Relaxed point defects in Sc2AuIn (P4/mmm)

Each is one defect in a periodic cell, named by the atoms that it adds and removes. Nearby atoms may have rearranged, and its site needn't be the most stable one. Unless it was free, the lattice is the bulk crystal's, which may come from another functional.

One interstitial H atom (Au8HIn8Sc16), relaxed in r2SCAN with the lattice free:
33
Lattice="-6.9485 -6.8414 -0.1495 -6.9486 6.8414 -0.1497 6.7857 0 -6.9303" pbc="T T T"
Au -1.702 1.595 -6.852
Au -1.702 5.195 -6.852
Au -1.669 -5.217 -6.842
H 1.979 -3.446 -6.764
Au -1.669 -1.675 -6.842
Sc -3.602 -3.446 -5.639
Sc -3.652 -0.044 -5.579
Sc 0.146 -3.446 -5.475
Sc -6.907 -0.033 -5.461
Sc -3.512 3.395 -5.531
Sc 3.297 -0.007 -5.429
Sc 0.062 3.395 -5.41
Sc 0.041 -0.018 -5.312
In -1.892 -5.071 -3.665
In -1.892 -1.821 -3.665
In -5.188 1.727 -3.571
In -1.873 1.697 -3.645
In -5.188 5.064 -3.571
In -1.873 5.093 -3.645
In -5.174 -5.113 -3.54
In -5.174 -1.78 -3.54
Sc -7.138 0.008 -1.89
Sc -7.185 -3.446 -1.838
Sc -10.35 -0.056 -1.792
Sc -7.147 3.395 -1.773
Sc -0.189 -0.058 -1.74
Sc -3.402 0.006 -1.642
Sc -3.483 3.395 -1.603
Sc -3.523 -3.446 -1.508
Au -5.456 -5.395 -0.436
Au -5.456 -1.497 -0.436
Au -5.389 1.629 -0.339
Au -5.389 5.162 -0.339
